Relaxed structures: amorphous SiO2/HfO2 with an oxide layer of 75% Sn and 25% B

Each slab has the added oxide between SiO2 below and HfO2 above. Learned potentials melted, quenched and relaxed it. DFT then relaxed only its middle, for up to 12 steps.

A slab (B2Hf24O111Si24Sn6), relaxed in r2SCAN:
167
Lattice="10.5 0 0 0 10.5 0 0 0 29" pbc="T T F"
O 9.456 5.36 5.18
O 6.75 5.894 5.202
O 4.896 7.964 5.176
O 4.37 0.25 5.476
O 0.571 7.324 5.476
O 1.628 4.806 5.562
O 4.18 5.397 5.634
O 2.514 9.02 5.578
Si 5.356 6.507 5.795
O 6.089 2.103 5.943
O 3.513 2.834 5.921
Si 0.357 5.767 5.915
Si 4.083 9.208 5.9
O 0.042 10.028 5.93
Si 8.049 5.33 6.007
Si 1.043 8.726 6.137
Si 3.06 4.377 6.235
Si 4.574 1.642 6.294
O 7.927 3.803 6.515
O 8.487 1.21 6.712
Si 7.349 2.369 6.924
Si 9.803 0.37 7.134
O 8.207 6.273 7.327
O 5.62 6.753 7.378
O 0.142 5.611 7.536
O 4.476 9.098 7.481
O 1.114 8.47 7.729
O 0.369 1.413 7.839
O 4.504 1.344 7.899
O 2.906 4.525 7.858
Si 4.758 7.742 8.315
O 9.441 9.755 8.263
Si 9.351 6.058 8.441
O 6.78 2.412 8.46
O 3.315 7.041 8.481
Si 0.017 8.71 8.887
Si 5.249 2.388 8.983
Si 3.657 5.24 9.048
O 4.822 3.987 9.178
O 9.713 7.378 9.284
Si 0.404 1.785 9.452
O 8.917 4.944 9.52
O 5.499 8.199 9.68
O 0.44 3.364 9.848
O 1.769 1.123 10.042
O 9.569 1.211 10.241
O 0.759 9.256 10.184
O 5.264 1.525 10.341
O 3.206 5.363 10.577
O 3.401 9.567 10.556
Si 9.833 4.258 10.666
Si 1.926 10.186 10.782
Si 4.708 8.739 10.994
O 8.949 3.302 11.625
O 10.492 5.412 11.571
Si 8.903 1.679 11.668
O 1.775 7.269 11.681
Si 5.751 0.983 11.774
Si 3.115 6.374 11.847
O 4.393 7.376 11.816
O 7.354 1.244 11.935
O 5.675 9.769 11.874
Si 0.357 6.797 12.319
O 9.71 7.911 12.406
O 1.691 10.349 12.36
O 4.626 1.625 12.744
O 9.862 1.104 12.846
O 2.985 5.493 13.202
Si 0.682 0.401 13.502
O 0.7 6.521 13.912
O 7.406 7.388 13.994
O 4.108 8.818 13.993
Sn 6.06 8.907 14.213
O 1.649 1.447 14.305
Si 1.785 5.375 14.346
Sn 9.314 8.438 14.283
O 0.98 4.002 14.37
Sn 3.913 1.225 14.537
O 0.269 9.732 14.514
O 7.946 9.857 14.605
O 5.747 0.397 14.763
O 8.39 4.313 15.096
O 5.783 5.482 15.187
B 3.383 9.037 15.175
O 3.42 2.896 15.526
B 8.376 3.048 15.607
Hf 7.629 6.029 15.566
O 3.159 10.3 15.633
O 2.513 5.503 15.797
O 7.197 2.35 15.883
Sn 1.202 2.712 15.853
O 2.891 8.004 15.862
O 9.585 2.438 15.959
O 9.345 7.397 15.978
Sn 4.277 4.735 16.084
O 6.062 8.661 16.225
Hf 7.115 0.218 16.304
O 5.529 0.809 17.511
O 0.815 1.318 17.521
O 0.858 3.849 17.516
O 7.486 6.372 17.566
O 4.84 3.742 17.671
O 4.494 6.317 17.653
O 8.046 9.119 17.722
Hf 2.729 7.58 17.758
O 8.149 1.22 17.903
O 8.091 3.832 17.857
O 0.951 6.527 17.868
Hf 9.941 7.938 18.021
Hf 6.45 2.657 18.132
Hf 6.119 7.923 18.125
O 1.289 9.023 18.059
Hf 9.776 2.691 18.167
O 4.173 8.842 18.468
Hf 1.052 0.193 19.156
Sn 4.727 0.089 19.305
Hf 1.192 5.07 19.28
Hf 7.991 5.284 19.327
Hf 4.506 5.092 19.384
Hf 8.141 10.374 19.403
O 2.844 4.034 19.494
O 9.874 9.403 19.493
O 9.857 4.172 19.596
O 9.49 6.775 19.607
O 6.369 9.36 19.581
O 2.908 0.882 19.65
O 6.318 4.074 19.655
O 2.826 6.591 19.732
O 6.293 1.441 19.818
O 9.887 1.412 19.78
O 6.273 6.637 19.779
O 1.067 0.228 21.43
O 4.577 0.228 21.432
O 8.068 0.227 21.435
O 1.067 5.479 21.431
O 4.574 5.479 21.433
O 8.068 5.476 21.434
O 1.067 2.752 21.623
O 4.57 2.753 21.625
O 8.067 2.751 21.631
O 1.069 8.003 21.623
O 4.572 8.003 21.626
O 8.07 8.002 21.628
Hf 2.819 1.639 21.914
Hf 6.318 1.636 21.92
Hf 9.817 1.637 21.917
Hf 2.82 6.889 21.914
Hf 6.32 6.886 21.918
Hf 9.818 6.888 21.916
Hf 1.069 4.223 23.012
Hf 4.569 4.223 23.015
Hf 8.068 4.222 23.018
Hf 1.071 9.473 23.013
Hf 4.573 9.473 23.015
Hf 8.071 9.472 23.017
O 2.82 0.265 23.383
O 6.319 0.263 23.393
O 9.819 0.265 23.39
O 2.817 3.075 23.438
O 6.316 3.072 23.445
O 9.819 3.075 23.442
O 2.818 5.515 23.384
O 6.318 5.513 23.392
O 9.817 5.515 23.389
O 2.82 8.325 23.44
O 6.321 8.322 23.444
O 9.822 8.325 23.441

A slab (B2Hf24O111Si24Sn6), relaxed in r2SCAN:
167
Lattice="10.5 0 0 0 10.5 0 0 0 29" pbc="T T F"
O 3.771 7.743 5.201
O 9.585 5.311 5.304
O 9.465 2.635 5.427
O 9.933 0.17 5.479
O 1.26 6.575 5.478
O 5.697 9.625 5.481
O 1.648 9.165 5.579
O 7.476 1.032 5.842
Si 2.315 7.725 5.897
O 9.752 8.157 5.857
Si 10.224 6.617 6.043
O 6.062 6.858 5.972
Si 5.131 8.196 5.988
Si 9.016 1.282 6.195
O 4.958 1.707 6.178
Si 9.757 3.975 6.233
Si 0.182 9.459 6.195
Si 6.038 0.501 6.304
O 5.662 4.224 6.546
O 0.708 3.971 6.95
Si 4.71 3.021 7.116
O 3.136 3.356 7.144
Si 5.891 5.716 7.146
O 8.655 4.036 7.421
O 2.402 7.455 7.507
O 9.818 6.382 7.614
O 4.741 8.423 7.559
O 9.345 1.273 7.816
O 0.458 9.829 7.771
O 6.136 0.165 7.864
Si 1.774 3.389 8.015
O 4.539 5.926 8.038
O 7.151 5.95 8.135
Si 8.667 5.42 8.255
Si 3.788 7.325 8.314
O 1.317 1.88 8.446
Si 0.189 0.711 8.604
O 5.104 2.772 8.661
O 1.972 4.504 9.224
Si 5.695 10.053 9.296
O 6.351 8.579 9.555
O 4.082 9.882 9.681
O 9.05 5.141 9.777
O 3.238 7.019 9.792
O 0.107 0.275 10.163
Si 5.165 3.355 10.163
Si 2.892 5.453 10.236
O 4.283 4.66 10.361
O 6.248 0.439 10.562
O 6.64 3.814 10.682
O 6.357 6.36 10.975
Si 6.228 7.947 11.043
Si 3.666 9.44 11.228
O 4.696 2.329 11.285
Si 9.509 5.411 11.277
O 2.054 9.284 11.333
O 9.723 7 11.473
Si 0.68 10.161 11.565
O 2.372 5.759 11.709
O 4.75 8.272 11.651
Si 5.409 1.021 11.848
O 0.05 4.378 11.811
Si 6.64 5.001 11.778
O 7.487 8.539 11.877
O 2.256 2.772 12.136
O 4.154 0.09 12.272
O 8.22 5.14 12.287
O 10.001 9.335 12.332
Si 8.965 8.105 12.388
O 0.998 0.79 12.647
B 1.478 2.013 12.931
Sn 1.627 4.484 12.975
O 6.41 1.252 13.082
O 6.077 4.9 13.277
O 8.611 7.458 13.869
O 1.013 2.725 14.077
B 6.899 1.372 14.341
Hf 7.784 5.491 14.379
O 1.382 5.75 14.438
O 8.193 1.613 14.597
O 9.46 4.331 14.881
O 3.503 3.023 15.082
O 2.157 0.468 15.25
O 3.344 8.097 15.374
O 6.012 1.307 15.457
O 0.186 8.044 15.545
O 6.383 6.47 15.6
O 6.962 9.231 15.598
O 6.956 4.011 15.84
Sn 1.792 9.186 15.828
Sn 1.804 2.361 15.938
Sn 8.713 8.3 15.946
Hf 5.199 8.052 15.998
Sn 8.748 2.884 16.061
Sn 5.133 3.024 16.074
Hf 0.401 5.719 16.078
O 8.853 6.274 16.093
O 10.393 1.904 16.57
O 1.683 4.295 16.829
Hf 6.827 0.142 17.223
O 8.876 9.973 17.241
O 5.094 9.522 17.308
O 4.827 4.473 17.412
Hf 7.138 5.635 17.489
O 7.776 1.927 17.608
O 8.787 4.32 17.737
O 1.375 6.741 17.689
O 4.817 7.039 17.745
O 1.218 9.459 17.718
O 2.015 1.414 17.845
O 4.703 1.789 17.798
O 7.805 7.577 17.75
Hf 3.152 5.741 18.041
Hf 10.487 0.636 18.234
Si 3.406 1.078 18.641
O 6.789 9.916 19.109
O 6.698 4.633 19.2
O 3.522 10.094 19.218
Hf 1.139 8.183 19.319
Hf 4.934 8.568 19.281
Hf 8.196 3.115 19.354
Hf 4.935 3.454 19.429
Hf 8.325 8.592 19.45
O 9.868 1.953 19.621
O 3.408 4.751 19.594
O 10.115 9.708 19.604
O 3.088 7.427 19.652
O 9.986 7.201 19.796
O 3.397 2.089 19.88
O 6.537 2.148 19.889
O 6.569 7.46 19.916
O 1.335 3.264 21.488
O 4.841 3.263 21.481
O 8.339 3.264 21.484
O 1.34 8.514 21.498
O 4.842 8.515 21.498
O 8.344 8.518 21.499
O 1.34 0.737 21.685
O 4.84 0.736 21.684
O 8.34 0.736 21.692
O 1.342 5.989 21.685
O 4.841 5.989 21.681
O 8.341 5.991 21.686
Hf 3.09 1.853 21.968
Hf 6.59 1.851 21.97
Hf 10.089 1.854 21.974
Hf 3.092 7.106 21.979
Hf 6.591 7.106 21.978
Hf 10.091 7.107 21.98
Hf 1.34 4.517 23.072
Hf 4.84 4.516 23.066
Hf 8.338 4.516 23.07
Hf 1.34 9.771 23.08
Hf 4.839 9.77 23.081
Hf 8.34 9.768 23.084
O 3.091 3.224 23.437
O 6.589 3.222 23.439
O 10.086 3.224 23.445
O 3.09 0.42 23.502
O 6.587 0.417 23.506
O 10.091 0.419 23.506
O 3.092 5.664 23.499
O 6.588 5.663 23.499
O 10.09 5.664 23.5
O 3.09 8.476 23.452
O 6.592 8.474 23.454
O 10.093 8.476 23.455

A slab (B2Hf24O111Si24Sn6), relaxed in r2SCAN:
167
Lattice="10.5 0 0 0 10.5 0 0 0 29" pbc="T T F"
O 0.125 0.099 5.121
O 0.422 7.996 5.179
O 2.744 9.601 5.328
O 8.546 9.056 5.425
O 8.246 1.367 5.545
Si 1.164 9.407 5.587
O 7.656 3.997 5.73
O 8.871 6.288 5.688
Si 9.131 0.048 5.828
Si 9.46 7.758 5.909
O 4.395 0.877 6.278
O 6.388 6.367 6.265
O 4.925 8.612 6.343
Si 7.792 2.586 6.535
Si 7.702 5.45 6.464
Si 3.871 9.848 6.513
O 3.899 6.18 6.985
Si 5.206 7.167 7.026
O 3.931 3.467 7.089
O 6.352 2.299 7.189
O 1.158 9.436 7.198
Si 4.771 2.083 7.321
O 9.624 7.905 7.544
O 9.299 10.493 7.457
O 8.867 2.793 7.746
O 6.672 9.925 7.69
Si 3.706 4.853 7.921
Si 10.282 9.322 8.005
O 7.91 5.144 8.07
O 3.472 9.816 8.101
O 2.251 5.004 8.62
O 5.641 7.363 8.591
O 4.45 1.598 8.834
Si 8.786 3.986 8.857
O 4.825 4.945 9.106
Si 6.544 9.297 9.064
Si 4.085 0.114 9.348
O 10.188 4.695 9.256
O 10.351 9.408 9.609
Si 1.18 4.938 9.845
Si 5.396 6.257 9.836
O 7.769 8.861 10.019
O 5.33 9.796 10.013
O 8.016 3.341 10.144
O 8.747 0.82 10.399
O 2.98 0.247 10.475
Si 9.057 9.74 10.548
O 1.317 6.312 10.734
O 1.433 3.6 10.763
O 6.651 5.889 10.756
O 4.32 6.995 10.794
Si 8.333 2.151 11.221
O 1.043 1.085 11.829
O 1.734 8.877 11.812
Si 2.186 10.436 11.809
Si 0.739 2.68 11.895
O 9.632 2.755 12.015
O 9.389 9.316 12.047
Si 1.495 7.262 12.065
O 7.206 1.614 12.265
Si 6.762 5.577 12.374
Si 4.337 7.208 12.406
O 6.504 4.061 12.76
O 8.213 6.065 12.827
O 4.607 8.751 12.764
O 2.844 6.816 12.914
O 3.161 0.33 13.09
O 5.504 6.352 13.079
O 0.294 7.025 13.081
Sn 8.99 7.808 13.217
O 1.332 3.286 13.303
O 7.234 8.558 13.727
Sn 6.296 2.437 13.797
Si 4.261 9.898 13.816
O 5.704 0.186 14.184
O 4.397 2.623 14.467
O 0.755 0.314 14.661
Si 7.046 9.775 14.732
Sn 1.049 2.201 14.838
O 8.357 0.208 14.876
O 9.668 8.151 15.216
O 3.66 9.343 15.213
O 7.146 2.718 15.541
B 4.003 2.503 15.745
O 4.262 6.478 15.812
O 7.789 6.107 15.919
Sn 9.956 10.058 15.908
Sn 2.778 7.804 16.002
O 2.597 2.445 16.081
O 10.053 4.66 16.083
O 6.643 9.235 16.195
O 10.215 2.322 16.308
O 1.436 6.416 16.414
Hf 9.611 6.601 16.506
Sn 6.009 6.282 16.621
B 9.64 3.529 16.651
O 1.222 9.172 16.797
O 4.738 2.408 16.87
Hf 6.674 2.726 17.422
O 8.741 3.552 17.749
O 9.056 10.456 17.701
O 5.991 4.634 17.781
O 8.642 7.834 17.885
O 5.87 7.647 18.044
O 3.332 4.303 18.067
O 3.02 7.751 18.109
Hf 7.105 9.342 18.108
O 6.52 0.797 18.194
O 3.475 0.587 18.262
Hf 2.433 2.433 18.27
Hf 1.986 5.736 18.312
O 0.005 6.201 18.581
Hf 2.021 9.669 18.607
O 0.973 1.034 18.776
O 0.958 3.86 18.891
Hf 9.697 0.477 19.556
Hf 4.957 0.849 19.633
O 5.896 2.706 19.583
Hf 9.586 4.153 19.568
Hf 4.771 4.371 19.616
Hf 9.502 7.629 19.67
Hf 4.586 7.69 19.658
O 0.386 9.151 19.659
O 5.706 9.448 19.709
O 8.891 2.318 20.073
O 3.36 2.452 20.057
O 3.019 5.998 20.056
O 5.61 6.03 20.08
O 8.366 9.392 20.057
O 8.584 5.825 20.162
O 3.187 9.281 20.191
O 4.426 0.64 21.757
O 9.678 0.642 21.769
O 4.426 4.147 21.762
O 9.678 4.144 21.77
O 4.426 7.64 21.759
O 9.679 7.638 21.769
O 1.897 4.144 21.95
O 1.899 0.64 21.955
O 7.151 0.641 21.959
O 7.152 4.142 21.959
O 1.896 7.638 21.956
O 7.15 7.642 21.962
Hf 3.015 2.393 22.237
Hf 8.268 2.391 22.25
Hf 3.017 5.891 22.242
Hf 3.014 9.389 22.239
Hf 8.268 5.893 22.253
Hf 8.266 9.392 22.251
Hf 5.677 0.64 23.344
Hf 5.68 4.142 23.347
Hf 5.676 7.641 23.348
Hf 0.434 0.64 23.35
Hf 0.434 4.141 23.351
Hf 0.432 7.639 23.354
O 4.384 2.392 23.711
O 9.638 2.391 23.724
O 4.382 5.9 23.721
O 9.636 5.897 23.73
O 4.383 9.393 23.712
O 9.639 9.393 23.723
O 1.581 2.394 23.767
O 6.825 2.391 23.771
O 1.58 5.886 23.773
O 6.824 5.89 23.775
O 1.582 9.388 23.772
O 6.825 9.392 23.775

A slab (B2Hf24O111Si24Sn6), relaxed in r2SCAN:
167
Lattice="10.5 0 0 0 10.5 0 0 0 29" pbc="T T F"
O 7.008 1.477 5.213
O 7.602 4.289 5.246
O 7.91 9.407 5.298
O 3.692 1.853 5.413
O 3.615 4.779 5.514
O 8.846 6.849 5.471
O 2.352 7.379 5.589
O 5.194 10.15 5.617
O 0.074 8.82 5.822
O 2.514 9.981 5.915
Si 6.789 10.482 5.857
Si 7.038 2.917 5.983
Si 9.007 8.393 6.024
Si 7.943 5.652 6.118
Si 3.836 0.393 6.167
Si 3.943 3.288 6.168
Si 2.973 6.073 6.336
Si 1.629 8.667 6.309
O 6.534 6.389 6.431
O 5.534 3.272 6.524
O 8.116 2.613 7.149
O 1.665 5.462 7.087
O 4.109 6.675 7.342
O 2.869 3.189 7.397
O 8.678 5.124 7.482
O 6.96 10.434 7.478
O 8.649 8.45 7.622
O 0.127 3.354 7.701
O 3.984 0.674 7.772
Si 5.672 6.67 7.762
Si 1.584 4.051 7.865
O 1.655 8.47 7.936
Si 9.042 3.619 7.997
Si 7.398 9.168 8.398
O 6.181 8.06 8.458
O 5.913 5.393 8.73
Si 3.592 0.661 9.338
O 1.757 4.321 9.43
O 8.718 3.523 9.545
Si 1.528 8.969 9.451
O 2.183 10.416 9.482
O 7.961 9.649 9.842
O 10.498 9.064 9.921
O 9.764 1.131 10.075
O 3.23 2.045 10.08
O 4.778 10.496 10.275
Si 5.652 5.529 10.354
O 2.41 8.079 10.456
Si 9.398 10.09 10.518
O 4.216 6.243 10.619
Si 9.392 2.588 10.668
O 6.978 6.368 10.881
Si 1.448 4.327 10.994
O 0.081 3.5 11.303
O 5.583 4.173 11.295
Si 2.84 6.803 11.315
O 1.507 5.881 11.389
Si 2.855 2.078 11.693
O 8.179 2.361 11.694
Si 4.983 0.175 11.889
O 2.636 3.68 11.885
O 9.435 10.036 12.126
O 1.546 1.339 12.237
Si 7.672 6.473 12.338
O 6.494 0.11 12.449
O 4.245 1.541 12.376
O 9.102 5.795 12.633
O 4.326 9.386 12.651
Si 5.75 4.114 12.91
O 3.167 7.097 12.867
B 8.01 2.646 12.994
O 7.725 7.932 13.003
O 6.605 5.553 13.212
O 6.744 2.97 13.445
Si 3.812 8.287 13.723
O 9.066 2.69 13.844
B 9.825 6.148 13.806
O 0.04 7.321 13.784
Sn 9.896 9.133 13.813
O 4.626 4.476 14.036
Sn 6.652 9.354 13.959
Hf 0.679 1.745 14.106
O 5.293 7.705 14.317
O 2.326 2.526 14.588
O 0.705 10.336 14.611
O 9.802 5.389 14.924
O 2.953 8.894 14.864
O 8.364 9.766 14.891
Sn 5.811 5.914 15.139
O 5.848 10.026 15.626
Sn 8.803 3.721 15.698
Hf 3.308 3.816 15.706
O 10.447 2.43 15.9
O 7.272 5.005 15.937
O 1.709 4.961 16.108
O 4.657 2.437 16.2
O 4.542 5.602 16.553
Hf 2.177 9.353 16.649
Sn 7.243 0.381 16.726
O 7.958 2.184 16.652
O 0.772 7.866 16.727
Hf 0.318 5.854 17.162
O 0.76 0.063 17.442
O 3.569 0.07 17.507
O 9.394 4.242 17.58
O 3.374 7.943 17.621
O 8.839 10.44 17.693
Hf 10.068 1.725 17.815
O 3.412 3.761 17.852
O 9.187 7.128 17.86
Hf 4.532 1.823 18.081
O 6.521 8.046 18.17
Hf 10.088 8.925 18.244
O 6.011 0.418 18.295
Hf 4.916 9.129 18.293
Sn 5.053 4.912 18.404
O 6.11 3.207 18.601
O 1.06 2.549 18.741
O 1.379 5.674 18.858
O 6.638 5.575 19.272
O 1.206 8.677 19.333
Hf 7.991 3.853 19.4
Hf 7.892 7.178 19.433
Hf 2.261 3.756 19.548
Hf 2.542 7.348 19.486
O 9.023 2.193 19.57
O 3.787 5.515 19.841
O 3.694 2.271 19.863
O 9.007 8.808 19.908
O 9.032 5.476 19.974
O 4.074 8.727 19.962
O 7.829 0.239 21.575
O 2.579 0.257 21.576
O 7.829 3.74 21.57
O 2.58 3.75 21.569
O 7.829 7.243 21.573
O 2.579 7.259 21.573
O 5.109 0.248 21.768
O 10.358 0.25 21.771
O 5.108 3.747 21.765
O 10.358 3.747 21.771
O 5.108 7.251 21.767
O 10.356 7.252 21.773
Hf 3.993 1.998 22.054
Hf 9.244 1.997 22.057
Hf 3.996 5.499 22.051
Hf 9.246 5.496 22.056
Hf 3.992 9 22.058
Hf 9.242 8.999 22.06
Hf 6.578 0.242 23.16
Hf 1.329 0.252 23.163
Hf 1.334 3.75 23.157
Hf 6.581 3.742 23.155
Hf 6.579 7.243 23.158
Hf 1.331 7.253 23.159
O 2.627 2.006 23.531
O 7.873 1.991 23.528
O 2.63 5.503 23.523
O 7.878 5.487 23.528
O 2.624 9.004 23.533
O 7.873 8.988 23.534
O 0.183 2.002 23.587
O 5.432 1.996 23.582
O 0.189 5.502 23.582
O 5.436 5.496 23.579
O 0.182 9.004 23.588
O 5.431 8.995 23.586

A slab (B2Hf24O111Si24Sn6), relaxed in r2SCAN:
167
Lattice="10.5 0 0 0 10.5 0 0 0 29" pbc="T T F"
O 0.666 5.363 5.146
O 9.705 2.914 5.228
O 2.442 7.147 5.516
O 4.953 0.424 5.587
O 10.183 0.298 5.655
O 7.594 1.298 5.666
O 0.193 8.203 5.753
O 2.316 9.972 5.753
Si 9.18 1.547 6.005
Si 10.303 4.247 5.962
O 4.221 5.457 5.995
Si 0.956 6.766 5.97
O 5.508 2.968 6.122
O 4.506 8.368 6.215
Si 0.749 9.684 6.218
Si 6.073 1.426 6.269
O 6.653 5.391 6.26
Si 3.874 9.891 6.29
O 9.153 5.271 6.421
Si 3.725 6.947 6.452
Si 5.353 4.503 6.639
O 0.578 3.699 7.283
Si 7.882 5.614 7.265
O 9.308 1.839 7.603
O 0.909 6.389 7.569
O 6.154 0.969 7.835
O 7.91 7.113 7.916
O 0.769 9.697 7.852
O 3.804 10.355 7.854
O 3.369 6.848 8.048
O 5.13 4.514 8.26
Si 10.492 2.656 8.379
O 7.689 4.542 8.486
Si 4.909 0.551 8.803
O 1.204 1.643 8.757
Si 2.011 6.292 8.754
Si 0.841 0.1 9.188
O 4.23 2.149 9.206
O 5.849 8.007 9.244
O 2.76 4.748 9.339
Si 4.207 3.814 9.389
Si 7.365 7.455 9.4
O 10.08 3.556 9.638
O 9.9 0.168 9.933
Si 6.963 4.583 10.017
O 1.49 7.159 10.011
O 8.264 8.663 9.953
O 1.813 9.838 10.246
O 5.176 10.316 10.182
O 7.286 6.154 10.37
O 5.417 4.172 10.507
Si 5.203 8.723 10.537
O 3.73 8.181 10.81
O 7.881 3.586 10.933
Si 2.15 8.379 10.862
Si 8.905 9.811 10.855
Si 9.484 3.628 11.14
O 7.861 0.372 11.53
O 6.113 8.466 11.826
O 10.446 2.607 12.033
O 9.683 9.015 12.062
O 9.821 4.862 12.189
O 1.757 8.258 12.423
O 1.821 4.663 12.802
Si 0.416 3.897 13.011
Si 7.65 0.617 13.12
O 4.643 6.691 13.431
O 7.187 2.105 13.612
Si 9.638 9.301 13.643
B 1.527 8.104 13.738
Sn 5.626 8.416 13.717
O 9.131 0.33 13.798
O 6.637 10.117 13.85
Sn 3.152 5.567 13.955
O 0.662 9.113 14.343
O 0.13 3.418 14.539
O 1.955 7.129 14.537
O 8.713 8.308 14.467
O 3.534 3.766 14.673
O 4.077 9.246 14.805
O 5.056 1.438 15.091
Si 6.48 2.128 15.078
O 6.177 7.809 15.627
O 6.319 3.618 15.754
O 8.424 5.919 15.77
O 1.766 0.827 15.896
Hf 3.785 0.375 16.098
O 7.611 1.489 16.121
O 3.781 5.939 16.108
Sn 0.503 2.418 16.19
O 9.789 0.606 16.339
Sn 8.153 7.777 16.288
B 8.424 0.456 16.444
Hf 4.228 7.829 16.377
Hf 3.607 3.97 16.602
Sn 0.709 9.57 16.586
Sn 7.91 4.347 16.667
O 2.563 9.004 16.942
O 1.647 3.959 17.005
O 7.982 9.782 17.023
O 10.148 7.908 17.122
O 9.563 3.462 17.212
O 3.885 2.06 17.419
O 4.81 9.791 17.45
O 7.35 7.576 18.201
O 0.696 2.015 18.253
O 4.201 7.42 18.375
O 7.36 4.349 18.569
O 4.007 4.389 18.61
O 0.58 9.664 18.657
O 6.624 0.873 18.758
Hf 0.475 4.18 18.868
O 9.645 5.821 19.128
Hf 7.534 9.644 19.102
O 1.67 5.867 19.168
Hf 0.375 7.543 19.22
Hf 3.894 9.359 19.202
Hf 3.853 2.427 19.406
O 2.867 0.573 19.532
Hf 7.578 2.374 19.538
Hf 7.584 6.219 19.621
O 8.959 0.608 19.661
Hf 0.502 0.834 19.711
Hf 3.801 6.052 19.693
O 9.438 3.239 20.04
O 2.104 3.273 20.039
O 2.306 8.286 20.02
O 9.095 8.342 20.011
O 5.752 9.042 20.024
O 5.705 2.947 20.095
O 5.733 5.891 20.099
O 0.48 1.916 21.639
O 3.983 1.914 21.634
O 7.482 1.918 21.634
O 0.489 7.167 21.621
O 3.983 7.165 21.632
O 7.482 7.167 21.625
O 0.488 4.442 21.823
O 3.986 4.441 21.824
O 7.486 4.445 21.822
O 0.487 9.697 21.818
O 3.988 9.693 21.831
O 7.484 9.695 21.825
Hf 2.237 3.326 22.118
Hf 5.736 3.328 22.113
Hf 9.235 3.33 22.119
Hf 2.235 8.579 22.11
Hf 5.736 8.579 22.115
Hf 9.236 8.582 22.104
Hf 0.485 0.661 23.219
Hf 3.987 0.664 23.22
Hf 7.486 0.666 23.218
Hf 0.489 5.918 23.207
Hf 3.987 5.912 23.215
Hf 7.487 5.917 23.21
O 2.235 1.958 23.594
O 5.734 1.959 23.589
O 9.229 1.962 23.596
O 2.238 4.768 23.64
O 5.737 4.766 23.638
O 9.238 4.773 23.637
O 2.23 7.21 23.585
O 5.739 7.207 23.587
O 9.237 7.213 23.575
O 2.232 10.016 23.639
O 5.739 10.016 23.646
O 9.238 10.018 23.635
